Relaxed structures: Fm-3m Ir2P(100) on Fm-3m MgO(100)

5 cells of Ir2P(100) on 8 of MgO(100), with [031] along [001]; the film is strained by −4.3% and −4.3% in the plane and +1.4% along its normal. The learned potential PET-MAD placed the film on the substrate, for up to three pairs of terminations. DFT then relaxed up to 6 Å on each side of the interface, with the rest of the substrate held and the rest of the film rigid, and the same atoms of each slab alone.

The interface (50 Ir, 72 Mg, 72 O and 25 P atoms), relaxed in r2SCAN+rVV10:
219
Lattice="5.9181 5.9181 0 -5.9181 5.9181 0 0 0 46.08" pbc="T T F"
O 1.477 1.479 7.13
Mg -0.003 2.959 7.146
Mg 2.956 2.959 7.146
O -1.482 4.438 7.13
O 1.477 4.438 7.13
O 4.436 4.438 7.13
Mg -2.962 5.918 7.146
Mg -0.003 5.918 7.146
Mg 2.956 5.918 7.146
Mg 5.915 5.918 7.146
O -1.482 7.397 7.13
O 1.477 7.398 7.13
O 4.436 7.397 7.13
Mg -0.003 8.877 7.146
Mg 2.956 8.877 7.146
O 1.477 10.357 7.13
Mg 1.477 1.479 9.235
Mg -1.482 4.439 9.235
Mg 1.477 4.439 9.235
Mg 4.436 4.439 9.235
Mg -1.482 7.397 9.235
Mg 1.477 7.397 9.235
Mg 4.436 7.397 9.235
Mg 1.477 10.357 9.235
O -0.003 2.958 9.253
O 2.956 2.959 9.253
O -2.962 5.918 9.253
O -0.003 5.918 9.253
O 2.956 5.918 9.253
O 5.915 5.918 9.253
O -0.003 8.877 9.253
O 2.956 8.877 9.253
O 1.478 1.479 11.347
Mg -0.002 2.959 11.329
Mg 2.957 2.959 11.329
O -1.481 4.438 11.347
O 1.478 4.438 11.347
O 4.437 4.438 11.347
Mg -2.961 5.918 11.329
Mg -0.002 5.918 11.329
Mg 2.957 5.918 11.329
Mg 5.916 5.918 11.329
O -1.481 7.397 11.347
O 1.478 7.397 11.347
O 4.437 7.397 11.347
Mg -0.002 8.877 11.329
Mg 2.957 8.877 11.329
O 1.478 10.356 11.347
O 0 0 13.429
Mg -1.48 1.48 13.429
Mg 1.48 1.48 13.429
O -2.959 2.959 13.429
O 0 2.959 13.429
O 2.959 2.959 13.429
Mg -4.439 4.439 13.429
Mg -1.48 4.439 13.429
Mg 1.479 4.439 13.429
Mg 4.439 4.439 13.429
O -2.959 5.918 13.429
O 0 5.918 13.429
O 2.959 5.918 13.429
Mg -1.48 7.398 13.429
Mg 1.479 7.398 13.429
O 0 8.877 13.429
Mg 0 0 15.522
O -1.48 1.48 15.522
O 1.48 1.48 15.522
Mg -2.959 2.959 15.522
Mg 0 2.959 15.522
Mg 2.959 2.959 15.522
O -4.439 4.439 15.522
O -1.48 4.439 15.522
O 1.479 4.439 15.522
O 4.439 4.439 15.522
Mg -2.959 5.918 15.522
Mg 0 5.918 15.522
Mg 2.959 5.918 15.522
O -1.48 7.398 15.522
O 1.479 7.398 15.522
Mg 0 8.877 15.522
O 0 0 17.614
Mg -1.48 1.48 17.614
Mg 1.48 1.48 17.614
O -2.959 2.959 17.614
O 0 2.959 17.614
O 2.959 2.959 17.614
Mg -4.439 4.439 17.614
Mg -1.48 4.439 17.614
Mg 1.479 4.439 17.614
Mg 4.439 4.439 17.614
O -2.959 5.918 17.614
O 0 5.918 17.614
O 2.959 5.918 17.614
Mg -1.48 7.398 17.614
Mg 1.479 7.398 17.614
O 0 8.877 17.614
Mg 0.001 0 19.716
Mg -2.959 2.959 19.711
Mg 0.003 2.957 19.713
Mg 2.959 2.959 19.718
O -4.438 4.439 19.713
O -1.479 4.438 19.713
O 1.477 4.439 19.715
O 4.439 4.441 19.716
Mg -2.957 5.921 19.713
Mg 0 5.919 19.716
Mg 2.957 5.915 19.712
O -4.438 7.395 19.715
O -1.477 7.398 19.716
O 1.478 7.399 19.712
O 4.438 7.397 19.713
Mg -0.003 8.879 19.713
Mg -1.473 1.477 21.8
O -0.007 2.951 21.814
O 2.958 2.958 21.811
Mg -1.477 4.445 21.802
Mg 1.479 4.422 21.823
Mg 4.422 4.438 21.822
O -5.915 5.918 21.828
O -2.953 5.911 21.818
O 0 5.92 21.828
O 2.951 5.927 21.813
Mg -4.421 7.397 21.825
Mg -1.48 7.415 21.825
Mg 1.477 7.392 21.802
O 0.009 8.883 21.817
O 2.958 8.877 21.815
Mg 1.474 10.36 21.803
O -1.466 1.503 23.91
Mg -0.009 2.946 23.92
Mg -2.954 2.96 23.904
O 1.439 4.396 23.905
O -1.503 4.451 23.912
O 4.397 4.477 23.901
Mg -2.942 5.912 23.925
Mg 2.949 5.922 23.916
O -4.393 7.358 23.923
O -1.442 7.443 23.918
O 1.505 7.385 23.922
Mg 0.002 8.892 23.92
O 1.467 10.331 23.923
Mg 2.956 2.966 24.047
Mg 0 5.913 23.97
Mg 5.915 5.918 23.97
Ir 1.975 7.323 26.234
Ir 1.388 9.852 26.239
Ir -1.419 1.991 26.26
Ir -1.999 4.517 26.263
Ir 1.065 3.56 26.372
Ir 3.529 4.833 26.371
Ir -3.584 7.021 26.358
Ir -1.122 8.283 26.356
Ir -0.013 5.933 26.762
Ir 5.899 5.913 26.762
P 2.932 8.877 27.722
P 0.593 1.898 27.765
P 1.876 5.297 27.768
P -1.926 6.534 27.752
P -0.643 9.932 27.756
Ir -1.202 2.356 29.132
Ir -2.38 4.74 29.13
Ir 2.333 7.095 29.122
Ir 1.152 9.48 29.122
Ir 1.17 3.586 29.218
Ir 3.567 4.723 29.218
Ir -3.611 7.11 29.208
Ir -1.217 8.245 29.209
Ir -0.023 5.916 29.353
Ir 5.896 5.919 29.354
P 2.937 2.956 30.624
P -0.631 4.121 30.625
P -4.144 5.309 30.623
P 4.098 6.525 30.625
P 0.585 7.715 30.622
Ir -1.207 2.366 32.031
Ir 1.161 3.55 32.031
Ir -2.39 4.734 32.031
Ir 3.528 4.734 32.031
Ir -0.023 5.917 32.031
Ir 5.895 5.917 32.031
Ir -3.574 7.101 32.031
Ir 2.344 7.101 32.031
Ir -1.207 8.284 32.031
Ir 1.161 9.468 32.031
P 0.569 1.774 33.433
P 1.752 5.325 33.433
P -1.798 6.509 33.433
P 2.936 8.876 33.433
P -0.615 10.06 33.433
Ir -1.205 2.366 34.816
Ir 1.161 3.549 34.816
Ir -2.389 4.733 34.816
Ir 3.529 4.733 34.816
Ir -0.022 5.917 34.816
Ir 5.896 5.917 34.816
Ir -3.573 7.1 34.816
Ir 2.345 7.1 34.816
Ir -1.206 8.284 34.816
Ir 1.162 9.467 34.816
P 2.937 2.959 36.252
P -0.614 4.142 36.252
P -4.165 5.326 36.252
P 4.121 6.51 36.252
P 0.57 7.693 36.252
Ir -1.206 2.365 37.64
Ir 1.162 3.549 37.641
Ir -2.389 4.733 37.641
Ir 3.529 4.732 37.64
Ir -0.022 5.916 37.64
Ir 5.896 5.917 37.641
Ir -3.573 7.1 37.64
Ir 2.345 7.1 37.641
Ir -1.205 8.284 37.641
Ir 1.161 9.467 37.64
P 0.568 1.773 39.005
P 1.752 5.324 39.005
P -1.799 6.508 39.005
P 2.936 8.875 39.005
P -0.615 10.059 39.005

The strained slab of Fm-3m Ir2P(100) alone (50 Ir and 25 P atoms), relaxed in r2SCAN+rVV10:
75
Lattice="5.9181 5.9181 0 -5.9181 5.9181 0 0 0 26.88" pbc="T T F"
Ir -4.114 4.439 6.717
Ir 1.926 7.992 7.102
Ir 3.242 5.458 7.523
Ir -3.588 6.964 7.635
Ir -1.394 8.591 7.643
Ir -0.065 11.619 7.643
Ir -1.501 1.97 7.661
Ir 0.713 3.627 7.688
Ir -1.801 4.612 7.658
Ir 0.193 6.31 7.7
P 0.572 1.724 8.931
P -1.766 6.612 8.916
P 2.805 8.93 8.971
P 1.702 5.287 9.056
P -0.568 10.022 9.088
Ir -1.229 2.344 10.41
Ir 1.138 3.536 10.44
Ir -2.375 4.733 10.384
Ir 3.533 4.747 10.387
Ir -3.577 7.092 10.424
Ir 2.33 7.101 10.421
Ir -0.037 5.93 10.476
Ir 5.908 5.92 10.458
Ir -1.228 8.284 10.468
Ir 1.161 9.467 10.461
P 2.917 2.963 11.839
P -0.636 4.128 11.837
P -4.147 5.326 11.846
P 4.12 6.512 11.835
P 0.568 7.692 11.86
Ir -1.211 2.365 13.254
Ir 1.156 3.549 13.254
Ir -2.395 4.733 13.254
Ir 3.524 4.733 13.254
Ir -0.027 5.916 13.254
Ir 5.891 5.916 13.254
Ir -3.578 7.1 13.254
Ir 2.34 7.1 13.254
Ir -1.211 8.284 13.254
Ir 1.156 9.467 13.254
P 0.564 1.774 14.656
P 1.748 5.324 14.656
P -1.803 6.508 14.656
P 2.932 8.875 14.656
P -0.619 10.059 14.656
Ir -1.21 2.365 16.039
Ir 1.157 3.549 16.039
Ir -2.394 4.732 16.039
Ir 3.525 4.732 16.039
Ir -0.026 5.916 16.039
Ir 5.891 5.916 16.039
Ir -3.577 7.099 16.039
Ir 2.341 7.099 16.039
Ir -1.21 8.283 16.039
Ir 1.158 9.467 16.039
P 2.933 2.958 17.475
P -0.618 4.141 17.475
P -4.169 5.325 17.475
P 4.116 6.509 17.475
P 0.565 7.692 17.475
Ir -1.21 2.364 18.863
Ir 1.157 3.548 18.864
Ir -2.394 4.732 18.864
Ir 3.524 4.732 18.863
Ir -0.027 5.915 18.863
Ir 5.892 5.916 18.864
Ir -3.578 7.099 18.863
Ir 2.341 7.099 18.864
Ir -1.21 8.283 18.864
Ir 1.157 9.466 18.863
P 0.564 1.772 20.228
P 1.747 5.323 20.228
P -1.803 6.507 20.228
P 2.931 8.874 20.228
P -0.62 10.058 20.228

The interface (50 Ir, 72 Mg, 72 O and 25 P atoms), relaxed in r2SCAN+rVV10:
219
Lattice="5.9181 5.9181 0 -5.9181 5.9181 0 0 0 46.08" pbc="T T F"
O 1.477 1.479 6.971
Mg -0.003 2.959 6.987
Mg 2.956 2.959 6.987
O -1.482 4.438 6.971
O 1.477 4.438 6.971
O 4.436 4.438 6.971
Mg -2.962 5.918 6.987
Mg -0.003 5.918 6.987
Mg 2.956 5.918 6.987
Mg 5.915 5.918 6.987
O -1.482 7.397 6.971
O 1.477 7.398 6.971
O 4.436 7.397 6.971
Mg -0.003 8.877 6.987
Mg 2.956 8.877 6.987
O 1.477 10.357 6.971
Mg 1.477 1.479 9.075
O -0.003 2.958 9.094
O 2.956 2.959 9.094
Mg -1.482 4.439 9.075
Mg 1.477 4.439 9.075
Mg 4.436 4.439 9.075
O -2.962 5.918 9.094
O -0.003 5.918 9.094
O 2.956 5.918 9.094
O 5.915 5.918 9.094
Mg -1.482 7.397 9.075
Mg 1.477 7.397 9.075
Mg 4.436 7.397 9.075
O -0.003 8.877 9.094
O 2.956 8.877 9.094
Mg 1.477 10.357 9.075
O 1.478 1.479 11.187
Mg -0.002 2.959 11.17
Mg 2.957 2.959 11.17
O -1.481 4.438 11.187
O 1.478 4.438 11.187
O 4.437 4.438 11.187
Mg -2.961 5.918 11.17
Mg -0.002 5.918 11.17
Mg 2.957 5.918 11.17
Mg 5.916 5.918 11.17
O -1.481 7.397 11.187
O 1.478 7.397 11.187
O 4.437 7.397 11.187
Mg -0.002 8.877 11.17
Mg 2.957 8.877 11.17
O 1.478 10.356 11.187
O 0 0 13.27
Mg -1.48 1.48 13.27
Mg 1.48 1.48 13.27
O -2.959 2.959 13.27
O 0 2.959 13.27
O 2.959 2.959 13.27
Mg -4.439 4.439 13.27
Mg -1.48 4.439 13.27
Mg 1.479 4.439 13.27
Mg 4.439 4.439 13.27
O -2.959 5.918 13.27
O 0 5.918 13.27
O 2.959 5.918 13.27
Mg -1.48 7.398 13.27
Mg 1.479 7.398 13.27
O 0 8.877 13.27
Mg 0 0 15.362
O -1.48 1.48 15.362
O 1.48 1.48 15.362
Mg -2.959 2.959 15.362
Mg 0 2.959 15.362
Mg 2.959 2.959 15.362
O -4.439 4.439 15.362
O -1.48 4.439 15.362
O 1.479 4.439 15.362
O 4.439 4.439 15.362
Mg -2.959 5.918 15.362
Mg 0 5.918 15.362
Mg 2.959 5.918 15.362
O -1.48 7.398 15.362
O 1.479 7.398 15.362
Mg 0 8.877 15.362
O 0 0 17.454
Mg -1.48 1.48 17.454
Mg 1.48 1.48 17.454
O -2.959 2.959 17.454
O 0 2.959 17.454
O 2.959 2.959 17.454
Mg -4.439 4.439 17.454
Mg -1.48 4.439 17.454
Mg 1.479 4.439 17.454
Mg 4.439 4.439 17.454
O -2.959 5.918 17.454
O 0 5.918 17.454
O 2.959 5.918 17.454
Mg -1.48 7.398 17.454
Mg 1.479 7.398 17.454
O 0 8.877 17.454
O -1.479 1.48 19.557
O 1.48 1.479 19.558
Mg -2.959 2.958 19.553
Mg 0.001 2.959 19.553
Mg 2.96 2.96 19.556
O -4.438 4.438 19.557
O -1.479 4.439 19.554
O 1.479 4.439 19.557
O 4.439 4.439 19.558
Mg -2.96 5.918 19.553
Mg 0 5.919 19.553
Mg 2.961 5.917 19.556
Mg 5.918 5.917 19.556
O -1.48 7.397 19.557
O 1.48 7.398 19.558
Mg -0.001 8.878 19.556
Mg -1.479 4.439 21.645
Mg -1.477 1.476 21.659
Mg 1.48 1.48 21.658
O -2.953 2.962 21.657
O -0.003 2.965 21.657
O 2.958 2.96 21.658
Mg 1.483 4.441 21.659
Mg 4.439 4.438 21.668
O -5.916 5.917 21.658
O -2.956 5.912 21.657
O -0.005 5.915 21.657
O 2.961 5.919 21.658
Mg -1.481 7.401 21.66
Mg 1.48 7.397 21.658
O 0 8.876 21.658
Mg 1.477 10.354 21.659
Mg 0.015 2.95 23.744
Mg -2.972 5.928 23.745
Mg 0.01 5.932 23.745
Mg 2.951 8.863 23.744
O -1.467 1.493 23.766
O 1.479 1.479 23.76
Mg 2.959 2.964 23.767
O -4.425 4.427 23.767
O -1.479 4.439 23.806
O 4.44 4.439 23.783
O 1.467 4.45 23.767
Mg 2.964 5.918 23.766
O -1.49 7.385 23.767
O 1.481 7.397 23.76
Mg -0.005 8.876 23.766
Mg 0.001 11.831 23.765
P 2.137 3.232 26.596
P -1.434 4.431 26.607
P -5.004 5.632 26.597
P 3.283 6.78 26.597
P -0.236 8.003 26.596
Ir -2.032 2.656 27.939
Ir 0.342 3.834 27.938
Ir -3.21 5.03 27.939
Ir -0.836 6.208 27.937
Ir 2.704 5.013 27.966
Ir 5.065 6.212 27.965
Ir -4.393 7.391 27.973
Ir 1.524 7.392 27.973
Ir -2.015 8.571 27.968
Ir 0.345 9.77 27.966
P -0.256 2.069 29.375
P 0.929 5.611 29.375
P -2.612 6.795 29.375
P 2.12 9.172 29.375
P -1.434 10.351 29.381
Ir -2.027 2.657 30.815
Ir 0.341 3.839 30.814
Ir -3.209 5.026 30.814
Ir 2.708 5.024 30.823
Ir -0.841 6.208 30.814
Ir 5.076 6.208 30.822
Ir -4.393 7.391 30.825
Ir 1.525 7.391 30.825
Ir -2.026 8.575 30.823
Ir 0.341 9.759 30.823
P 2.117 3.249 32.234
P -1.434 4.432 32.234
P -4.985 5.616 32.234
P 3.301 6.8 32.234
P -0.25 7.983 32.234
Ir -2.026 2.657 33.636
Ir 0.342 3.841 33.636
Ir -3.209 5.024 33.636
Ir 2.709 5.024 33.636
Ir -0.842 6.208 33.636
Ir 5.076 6.208 33.636
Ir -4.393 7.391 33.636
Ir 1.525 7.391 33.636
Ir -2.026 8.575 33.636
Ir 0.342 9.759 33.636
P -0.25 2.066 35.025
P 0.934 5.617 35.025
P -2.617 6.801 35.025
P 2.117 9.168 35.025
P -1.433 10.352 35.025
Ir -2.024 2.658 36.415
Ir 0.343 3.841 36.414
Ir -3.208 5.024 36.414
Ir 2.71 5.026 36.415
Ir -0.841 6.209 36.415
Ir 5.077 6.208 36.414
Ir -4.391 7.393 36.415
Ir 1.526 7.392 36.414
Ir -2.024 8.575 36.414
Ir 0.343 9.76 36.415
P 2.12 3.252 37.849
P -1.431 4.436 37.849
P -4.982 5.619 37.849
P 3.303 6.803 37.849
P -0.247 7.987 37.849
Ir -2.022 2.658 39.16
Ir 0.347 3.844 39.158
Ir -3.204 5.028 39.158
Ir 2.713 5.025 39.16
Ir -0.838 6.209 39.16
Ir 5.081 6.212 39.158
Ir -4.389 7.392 39.16
Ir 1.53 7.395 39.158
Ir -2.021 8.579 39.158
Ir 0.346 9.76 39.16

The strained slab of Fm-3m Ir2P(100) alone (50 Ir and 25 P atoms), relaxed in r2SCAN+rVV10:
75
Lattice="5.9181 5.9181 0 -5.9181 5.9181 0 0 0 25.6" pbc="T T F"
P 2.116 3.248 6.478
P -1.435 4.432 6.478
P -4.986 5.615 6.478
P 3.3 6.799 6.478
P -0.251 7.983 6.478
Ir -2.027 2.656 7.848
Ir 0.341 3.84 7.849
Ir -3.21 5.024 7.849
Ir 2.708 5.024 7.848
Ir -0.843 6.207 7.848
Ir 5.075 6.207 7.849
Ir -4.394 7.391 7.848
Ir 1.524 7.391 7.849
Ir -2.026 8.575 7.849
Ir 0.341 9.758 7.848
P -0.251 2.064 9.266
P 0.932 5.615 9.266
P -2.618 6.799 9.266
P 2.116 9.166 9.266
P -1.435 10.35 9.266
Ir -2.027 2.657 10.714
Ir 0.341 3.84 10.714
Ir -3.21 5.024 10.714
Ir 2.708 5.024 10.714
Ir -0.843 6.207 10.714
Ir 5.075 6.207 10.714
Ir -4.394 7.391 10.714
Ir 1.524 7.391 10.714
Ir -2.027 8.575 10.714
Ir 0.341 9.758 10.714
P 2.116 3.248 12.126
P -1.435 4.432 12.126
P -4.986 5.616 12.126
P 3.3 6.799 12.126
P -0.251 7.983 12.126
Ir -2.027 2.657 13.529
Ir 0.341 3.84 13.529
Ir -3.21 5.024 13.529
Ir 2.708 5.024 13.529
Ir -0.843 6.208 13.529
Ir 5.075 6.208 13.529
Ir -4.394 7.391 13.529
Ir 1.524 7.391 13.529
Ir -2.027 8.575 13.529
Ir 0.341 9.758 13.529
P -0.251 2.066 14.917
P 0.933 5.617 14.917
P -2.618 6.8 14.917
P 2.117 9.168 14.917
P -1.434 10.351 14.917
Ir -2.025 2.658 16.307
Ir 0.342 3.84 16.306
Ir -3.209 5.024 16.306
Ir 2.709 5.025 16.307
Ir -0.842 6.209 16.307
Ir 5.077 6.208 16.306
Ir -4.392 7.393 16.307
Ir 1.526 7.391 16.306
Ir -2.025 8.575 16.306
Ir 0.342 9.76 16.307
P 2.119 3.252 17.741
P -1.432 4.435 17.741
P -4.983 5.619 17.741
P 3.303 6.803 17.741
P -0.248 7.986 17.741
Ir -2.022 2.658 19.052
Ir 0.346 3.844 19.05
Ir -3.205 5.028 19.05
Ir 2.712 5.025 19.052
Ir -0.839 6.208 19.052
Ir 5.08 6.211 19.05
Ir -4.39 7.392 19.052
Ir 1.529 7.395 19.05
Ir -2.021 8.579 19.05
Ir 0.345 9.759 19.052
